Relaxed structures from a DFT study of interstitial Cr at the 90° Shockley partial in Si (Fd-3m)

They can include metastable forms and reference structures, such as a clean host or a free molecule. Learned potentials proposed many of the starting structures, and made any amorphous part.

The defect in the dipole's cell (CrSi576, charge +1, net moment 5 μB), relaxed in r2SCAN:
577
Lattice="18.8602 -18.9094 0.0129 21.0645 18.9094 -0.0214 0 0 15.3992" pbc="T T T"
Si 19.645 -16.148 0.018
Si 21.833 -15.346 0.02
Si 15.074 -12.992 0.016
Si 21.74 -12.99 0.015
Si 17.295 -12.199 0.018
Si 23.924 -12.161 0.013
Si 10.55 -9.864 0.02
Si 17.262 -9.834 0.014
Si 23.898 -9.82 0.009
Si 19.488 -9.051 0.013
Si 19.517 -6.691 0.012
Si 26.123 -6.701 -0.001
Si 8.259 -5.883 0.011
Si 15.07 -5.895 0.007
Si 21.745 -5.902 0.008
Si 28.336 -5.937 0.021
Si 28.376 -3.593 0.025
Si 15.167 -3.529 0.005
Si 21.847 -3.543 0.008
Si 3.683 -2.757 0.02
Si 17.44 -2.755 0.005
Si 24.081 -2.755 -0.002
Si 17.736 -0.405 0.013
Si 1.091 0.399 0.027
Si 19.974 0.4 -0.006
Si 20.256 2.749 0.006
Si 34.023 2.709 0.01
Si 7.341 2.791 0.002
Si 13.743 2.896 0.017
Si 29.328 3.435 0.018
Si 22.506 3.545 0.005
Si 15.952 3.607 0.007
Si 36.231 3.555 0.005
Si 29.362 5.833 0.021
Si 16.014 5.942 0.009
Si 22.615 5.904 0.004
Si 31.61 6.641 0.002
Si 18.224 6.712 0.003
Si 24.859 6.68 0.006
Si 24.891 9.047 0.004
Si 11.643 9.062 -0.01
Si 18.247 9.058 0.005
Si 13.848 9.825 0.024
Si 20.455 9.848 -0.002
Si 27.127 9.829 0.014
Si 20.424 12.203 -0.005
Si 27.103 12.205 0.002
Si 16.016 12.949 -0.006
Si 22.632 12.994 -0.005
Si 22.54 15.353 -0.008
Si 18.104 16.132 -0.01
Si 30.591 -2.867 0.145
Si 3.354 -0.398 0.081
Si 7.631 0.428 0.072
Si 13.826 12.158 0.055
Si 13.348 0.614 0.264
Si 31.111 -0.614 0.614
Si 11.135 0.617 1.256
Si 33.322 -0.584 1.67
Si 11.719 -3.423 1.807
Si 10.578 2.868 1.76
Si 16.335 -16.143 1.937
Si 18.534 -15.341 1.945
Si 18.426 -12.985 1.94
Si 25.025 -12.959 1.924
Si 13.899 -12.255 1.94
Si 20.633 -12.196 1.938
Si 13.892 -9.86 1.932
Si 20.597 -9.841 1.934
Si 27.186 -9.819 1.907
Si 16.133 -9.062 1.941
Si 29.404 -9.097 1.926
Si 9.43 -9.039 1.944
Si 22.805 -9.044 1.935
Si 29.398 -6.777 1.932
Si 16.165 -6.685 1.943
Si 22.829 -6.694 1.933
Si 9.435 -6.635 1.932
Si 18.412 -5.907 1.938
Si 25.044 -5.917 1.925
Si 11.687 -5.822 1.871
Si 25.125 -3.566 1.927
Si 4.835 -3.535 1.95
Si 18.515 -3.543 1.941
Si 33.738 -2.88 1.936
Si 20.767 -2.751 1.93
Si 14.056 -2.7 1.909
Si 27.539 -0.452 1.889
Si 21.04 -0.399 1.913
Si 23.312 0.392 1.863
Si 37.731 0.409 1.898
Si 23.615 2.741 1.918
Si 4.078 2.761 1.935
Si 16.965 2.757 1.937
Si 32.744 3.378 1.932
Si 19.191 3.548 1.933
Si 25.908 3.495 1.912
Si 6.229 3.609 1.906
Si 12.712 3.731 1.922
Si 32.718 5.806 1.933
Si 19.295 5.903 1.929
Si 25.984 5.871 1.921
Si 12.734 6.038 1.931
Si 14.949 6.739 1.935
Si 21.519 6.698 1.928
Si 8.343 6.768 1.863
Si 28.266 9.031 1.938
Si 14.953 9.067 1.945
Si 21.555 9.058 1.927
Si 17.152 9.848 1.929
Si 23.779 9.846 1.926
Si 17.118 12.192 1.927
Si 23.756 12.211 1.924
Si 19.312 12.983 1.921
Si 25.979 13.008 1.927
Si 19.219 15.332 1.908
Si 21.402 16.141 1.916
Si 21.097 18.5 1.924
Si 31.592 -6.014 2.018
Si 27.343 -2.809 1.956
Si 7.058 -2.705 1.958
Si 14.528 -0.372 2.01
Si 4.482 0.415 2.002
Si 16.746 0.403 1.961
Si 30.35 2.657 2.024
Si 28.246 6.631 1.958
Si 31.571 -3.689 2.08
Si 6.795 -0.339 2.108
Si 29.734 0.321 2.24
Si 11.234 -0.341 3.463
Cr 31.886 0.955 3.54
Si 34.378 0.334 3.712
Si 9.469 3.684 3.696
Si 26.088 -9.072 3.84
Si 12.776 -9.029 3.849
Si 12.792 -6.629 3.826
Si 24.069 -2.761 3.849
Si 10.659 -2.648 3.755
Si 24.276 -0.407 3.827
Si 36.656 -0.44 3.788
Si 1.109 0.406 3.848
Si 26.489 0.379 3.788
Si 34.016 2.726 3.849
Si 13.684 2.784 3.828
Si 22.52 3.542 3.844
Si 36.246 3.544 3.84
Si 22.626 5.906 3.847
Si 9.45 6.009 3.765
Si 24.872 6.685 3.844
Si 24.909 9.061 3.846
Si 20.415 12.193 3.849
Si 27.147 12.253 3.847
Si 22.622 12.984 3.847
Si 22.522 15.34 3.842
Si 18.122 16.12 3.839
Si 19.652 -16.145 3.871
Si 21.837 -15.341 3.872
Si 15.07 -13.001 3.862
Si 21.736 -12.991 3.864
Si 17.295 -12.209 3.864
Si 23.928 -12.194 3.859
Si 10.546 -9.865 3.865
Si 23.889 -9.851 3.856
Si 17.264 -9.845 3.861
Si 19.489 -9.059 3.859
Si 19.519 -6.699 3.858
Si 26.089 -6.745 3.851
Si 28.304 -6.048 3.855
Si 15.054 -5.868 3.865
Si 21.743 -5.905 3.857
Si 8.322 -5.803 3.865
Si 28.321 -3.741 3.865
Si 21.843 -3.55 3.853
Si 34.818 -3.607 3.877
Si 15.126 -3.491 3.87
Si 8.311 -3.388 3.855
Si 3.658 -2.766 3.866
Si 17.419 -2.741 3.867
Si 3.34 -0.406 3.872
Si 17.72 -0.392 3.922
Si 13.43 0.426 3.902
Si 19.991 0.398 3.872
Si 20.269 2.75 3.855
Si 26.967 2.704 3.879
Si 7.296 2.893 3.858
Si 15.901 3.555 3.857
Si 29.35 5.831 3.916
Si 15.992 5.907 3.859
Si 31.603 6.64 3.862
Si 18.206 6.69 3.853
Si 11.642 6.774 3.852
Si 18.236 9.04 3.85
Si 11.638 9.093 3.858
Si 13.856 9.817 3.877
Si 20.445 9.838 3.852
Si 27.148 9.861 3.855
Si 13.841 12.14 3.908
Si 16.02 12.957 3.86
Si 30.459 -2.889 4.016
Si 29.302 3.431 3.982
Si 7.705 0.603 4.124
Si 29.887 -0.649 4.518
Si 9.908 0.608 5.125
Si 27.675 -0.606 5.527
Si 10.445 2.852 5.629
Si 11.709 -3.433 5.74
Si 33.432 -0.435 5.721
Si 37.72 0.401 5.725
Si 8.357 6.748 5.715
Si 21.12 18.507 5.75
Si 16.311 -16.153 5.797
Si 18.518 -15.352 5.795
Si 18.417 -12.994 5.793
Si 25.024 -12.944 5.797
Si 13.944 -12.202 5.788
Si 20.626 -12.205 5.79
Si 13.916 -9.826 5.773
Si 20.588 -9.85 5.788
Si 27.194 -9.829 5.76
Si 22.796 -9.058 5.781
Si 29.399 -9.067 5.794
Si 9.428 -9.045 5.792
Si 16.151 -9.045 5.784
Si 16.18 -6.678 5.779
Si 22.815 -6.712 5.783
Si 29.396 -6.745 5.802
Si 9.433 -6.644 5.787
Si 31.601 -6.005 5.842
Si 18.424 -5.904 5.782
Si 25.027 -5.943 5.776
Si 11.681 -5.83 5.765
Si 4.82 -3.552 5.782
Si 25.086 -3.606 5.778
Si 18.529 -3.546 5.78
Si 27.298 -2.895 5.77
Si 20.778 -2.75 5.78
Si 33.704 -2.8 5.782
Si 7.028 -2.708 5.772
Si 14.017 -2.694 5.819
Si 21.056 -0.401 5.792
Si 4.321 0.408 5.824
Si 16.587 0.409 5.846
Si 23.292 0.405 5.776
Si 4.082 2.773 5.785
Si 16.953 2.751 5.785
Si 23.591 2.754 5.782
Si 19.187 3.541 5.777
Si 25.863 3.532 5.786
Si 32.862 3.522 5.802
Si 6.238 3.631 5.802
Si 12.658 3.585 5.755
Si 12.703 5.93 5.762
Si 19.293 5.9 5.777
Si 25.967 5.897 5.781
Si 32.784 5.895 5.781
Si 14.915 6.696 5.784
Si 21.521 6.689 5.774
Si 28.223 6.668 5.812
Si 14.936 9.036 5.798
Si 21.554 9.049 5.774
Si 28.256 9.053 5.788
Si 17.143 9.818 5.776
Si 23.78 9.834 5.773
Si 17.121 12.16 5.773
Si 23.751 12.199 5.769
Si 19.308 12.982 5.774
Si 25.972 12.993 5.771
Si 19.223 15.337 5.774
Si 21.409 16.144 5.769
Si 31.578 -3.681 5.893
Si 6.529 -0.374 5.884
Si 14.264 -0.333 5.947
Si 30.634 2.685 5.884
Si 31.215 0.363 6.176
Si 9.814 -0.372 7.31
Si 26.765 0.337 7.546
Si 10.408 -2.68 7.598
Si 24.444 -0.411 7.64
Si 34.519 0.381 7.613
Si 9.465 3.676 7.588
Si 9.441 5.998 7.642
Si 19.647 -16.148 7.722
Si 21.833 -15.346 7.721
Si 15.075 -12.991 7.718
Si 21.74 -12.989 7.715
Si 17.296 -12.198 7.719
Si 23.925 -12.16 7.713
Si 10.549 -9.859 7.719
Si 17.263 -9.833 7.714
Si 23.899 -9.819 7.709
Si 12.785 -9.05 7.7
Si 19.489 -9.05 7.713
Si 26.106 -9.039 7.685
Si 12.814 -6.664 7.676
Si 19.518 -6.69 7.712
Si 26.125 -6.699 7.7
Si 8.259 -5.882 7.712
Si 15.07 -5.894 7.706
Si 21.746 -5.901 7.709
Si 28.338 -5.933 7.721
Si 28.381 -3.588 7.731
Si 34.809 -3.633 7.686
Si 8.185 -3.509 7.7
Si 15.167 -3.528 7.705
Si 21.849 -3.542 7.709
Si 3.683 -2.758 7.721
Si 17.44 -2.755 7.705
Si 24.084 -2.753 7.701
Si 17.735 -0.405 7.714
Si 36.726 -0.414 7.667
Si 1.092 0.399 7.736
Si 19.973 0.4 7.697
Si 20.255 2.75 7.707
Si 27.017 2.696 7.668
Si 34.021 2.714 7.724
Si 7.34 2.791 7.702
Si 13.743 2.896 7.716
Si 29.323 3.437 7.749
Si 22.504 3.546 7.707
Si 15.953 3.607 7.707
Si 36.231 3.555 7.709
Si 29.361 5.834 7.721
Si 16.014 5.942 7.709
Si 22.614 5.904 7.705
Si 31.607 6.649 7.706
Si 11.646 6.739 7.683
Si 18.224 6.712 7.703
Si 24.858 6.681 7.709
Si 24.891 9.047 7.704
Si 11.643 9.061 7.69
Si 18.247 9.059 7.705
Si 13.848 9.824 7.724
Si 20.456 9.848 7.7
Si 27.126 9.83 7.715
Si 20.424 12.202 7.699
Si 27.103 12.205 7.702
Si 16.019 12.94 7.688
Si 22.632 12.994 7.696
Si 22.54 15.352 7.696
Si 18.106 16.132 7.691
Si 3.355 -0.398 7.784
Si 7.63 0.428 7.773
Si 13.826 12.157 7.756
Si 30.596 -2.861 7.852
Si 13.348 0.614 7.963
Si 31.145 -0.626 8.374
Si 11.135 0.617 8.955
Si 33.346 -0.608 9.369
Si 11.719 -3.423 9.507
Si 10.578 2.868 9.46
Si 16.329 -16.144 9.645
Si 18.529 -15.342 9.646
Si 18.426 -12.986 9.641
Si 25.025 -12.959 9.624
Si 13.898 -12.251 9.641
Si 20.632 -12.196 9.638
Si 13.894 -9.859 9.632
Si 20.598 -9.84 9.634
Si 27.186 -9.82 9.607
Si 16.134 -9.06 9.641
Si 29.404 -9.097 9.625
Si 9.43 -9.038 9.645
Si 22.806 -9.041 9.635
Si 29.399 -6.777 9.632
Si 16.166 -6.684 9.642
Si 22.833 -6.691 9.632
Si 9.435 -6.634 9.632
Si 18.413 -5.906 9.638
Si 25.048 -5.91 9.625
Si 11.687 -5.822 9.57
Si 25.137 -3.558 9.627
Si 18.516 -3.542 9.641
Si 33.75 -2.898 9.63
Si 20.767 -2.75 9.63
Si 14.056 -2.699 9.609
Si 21.042 -0.399 9.613
Si 27.607 -0.43 9.583
Si 23.314 0.392 9.565
Si 37.712 0.405 9.616
Si 23.617 2.741 9.618
Si 4.078 2.761 9.636
Si 16.965 2.757 9.637
Si 32.732 3.391 9.636
Si 19.19 3.549 9.634
Si 25.909 3.494 9.617
Si 6.228 3.609 9.606
Si 12.712 3.731 9.622
Si 32.722 5.806 9.625
Si 19.295 5.905 9.63
Si 25.986 5.87 9.622
Si 12.734 6.038 9.631
Si 14.949 6.739 9.634
Si 21.519 6.699 9.629
Si 8.342 6.767 9.562
Si 28.266 9.031 9.638
Si 14.953 9.067 9.645
Si 21.554 9.058 9.628
Si 17.152 9.849 9.629
Si 23.779 9.846 9.627
Si 17.117 12.192 9.628
Si 23.756 12.211 9.625
Si 19.309 12.988 9.623
Si 25.979 13.008 9.628
Si 19.213 15.338 9.616
Si 21.398 16.143 9.617
Si 21.084 18.501 9.627
Si 31.592 -6.014 9.718
Si 4.835 -3.535 9.651
Si 27.353 -2.787 9.657
Si 7.058 -2.706 9.658
Si 14.528 -0.371 9.71
Si 4.482 0.414 9.704
Si 16.745 0.403 9.661
Si 30.385 2.647 9.726
Si 28.247 6.631 9.66
Si 31.576 -3.689 9.786
Si 6.795 -0.339 9.809
Si 29.803 0.342 10.014
Si 11.234 -0.341 11.163
Si 34.26 0.342 11.382
Si 9.469 3.684 11.395
Si 26.088 -9.071 11.539
Si 12.776 -9.029 11.548
Si 26.09 -6.744 11.549
Si 12.792 -6.629 11.526
Si 24.071 -2.759 11.547
Si 10.659 -2.648 11.455
Si 24.291 -0.405 11.523
Si 36.57 -0.417 11.485
Si 1.102 0.405 11.548
Si 26.509 0.371 11.475
Si 33.991 2.707 11.53
Si 13.684 2.784 11.528
Si 22.521 3.541 11.545
Si 36.214 3.536 11.537
Si 22.627 5.905 11.548
Si 9.45 6.008 11.464
Si 24.873 6.684 11.544
Si 24.91 9.06 11.546
Si 20.413 12.195 11.549
Si 27.147 12.252 11.548
Si 22.62 12.985 11.547
Si 22.519 15.342 11.542
Si 18.11 16.145 11.539
Si 19.649 -16.146 11.571
Si 21.835 -15.341 11.571
Si 15.067 -13.008 11.56
Si 21.735 -12.991 11.563
Si 17.29 -12.211 11.563
Si 23.927 -12.194 11.558
Si 10.548 -9.868 11.565
Si 23.889 -9.851 11.556
Si 17.263 -9.846 11.56
Si 19.488 -9.059 11.559
Si 19.52 -6.699 11.557
Si 28.305 -6.043 11.552
Si 15.054 -5.868 11.565
Si 21.744 -5.904 11.556
Si 8.323 -5.803 11.566
Si 28.328 -3.737 11.561
Si 34.819 -3.612 11.581
Si 15.126 -3.491 11.57
Si 21.845 -3.549 11.551
Si 8.312 -3.388 11.556
Si 3.655 -2.766 11.565
Si 17.419 -2.741 11.566
Si 3.335 -0.406 11.572
Si 17.72 -0.392 11.622
Si 13.43 0.427 11.602
Si 19.991 0.398 11.572
Si 20.269 2.75 11.555
Si 26.982 2.698 11.576
Si 7.296 2.893 11.557
Si 15.9 3.555 11.557
Si 29.355 5.824 11.614
Si 15.991 5.907 11.559
Si 31.607 6.638 11.557
Si 18.206 6.692 11.553
Si 11.642 6.773 11.552
Si 18.235 9.042 11.552
Si 11.637 9.093 11.558
Si 13.855 9.815 11.576
Si 20.444 9.839 11.552
Si 27.149 9.86 11.555
Si 13.841 12.138 11.607
Si 16.019 12.956 11.562
Si 30.462 -2.874 11.718
Si 29.318 3.426 11.671
Si 7.706 0.603 11.824
Si 29.904 -0.624 12.217
Si 9.909 0.608 12.825
Si 27.692 -0.619 13.217
Si 10.446 2.852 13.328
Si 11.71 -3.433 13.44
Si 33.418 -0.432 13.413
Si 37.695 0.396 13.407
Si 8.357 6.748 13.414
Si 21.102 18.509 13.446
Si 16.302 -16.154 13.487
Si 18.51 -15.355 13.494
Si 18.414 -12.996 13.491
Si 25.023 -12.944 13.496
Si 13.942 -12.203 13.484
Si 20.623 -12.207 13.489
Si 20.587 -9.851 13.487
Si 13.916 -9.828 13.471
Si 27.193 -9.829 13.459
Si 22.795 -9.06 13.48
Si 29.399 -9.067 13.493
Si 9.429 -9.048 13.492
Si 16.151 -9.046 13.482
Si 16.18 -6.679 13.479
Si 22.814 -6.714 13.481
Si 29.395 -6.745 13.5
Si 9.434 -6.646 13.488
Si 31.6 -6.006 13.54
Si 18.424 -5.904 13.481
Si 25.025 -5.945 13.474
Si 11.681 -5.831 13.464
Si 4.82 -3.552 13.48
Si 25.084 -3.61 13.475
Si 18.529 -3.546 13.479
Si 27.293 -2.9 13.463
Si 20.779 -2.751 13.478
Si 33.702 -2.794 13.483
Si 7.028 -2.709 13.471
Si 14.017 -2.694 13.519
Si 21.059 -0.401 13.489
Si 4.321 0.408 13.521
Si 16.587 0.409 13.545
Si 23.296 0.404 13.469
Si 4.081 2.773 13.483
Si 16.953 2.751 13.484
Si 23.596 2.753 13.48
Si 19.187 3.541 13.476
Si 25.87 3.528 13.479
Si 32.861 3.515 13.485
Si 6.238 3.631 13.501
Si 12.658 3.585 13.454
Si 12.702 5.93 13.462
Si 19.293 5.9 13.476
Si 25.97 5.894 13.48
Si 32.786 5.886 13.476
Si 14.915 6.697 13.484
Si 21.521 6.689 13.473
Si 28.226 6.665 13.507
Si 14.936 9.036 13.498
Si 21.554 9.049 13.473
Si 28.258 9.051 13.488
Si 17.142 9.821 13.478
Si 23.78 9.834 13.472
Si 17.118 12.164 13.476
Si 23.751 12.199 13.468
Si 19.305 12.987 13.472
Si 25.972 12.993 13.47
Si 19.216 15.344 13.466
Si 21.404 16.147 13.468
Si 31.579 -3.684 13.587
Si 6.529 -0.374 13.583
Si 14.264 -0.333 13.647
Si 30.64 2.681 13.571
Si 31.234 0.376 13.843
Si 9.815 -0.372 15.01
Si 26.763 0.33 15.227
Si 10.408 -2.68 15.297
Si 24.441 -0.413 15.337
Si 34.513 0.378 15.306
Si 9.465 3.676 15.288
Si 9.441 5.999 15.341
Si 12.785 -9.051 15.399
Si 26.105 -9.04 15.385
Si 12.814 -6.665 15.376
Si 34.803 -3.621 15.39
Si 8.185 -3.509 15.399
Si 36.722 -0.414 15.364
Si 27.019 2.691 15.366
Si 11.646 6.74 15.382
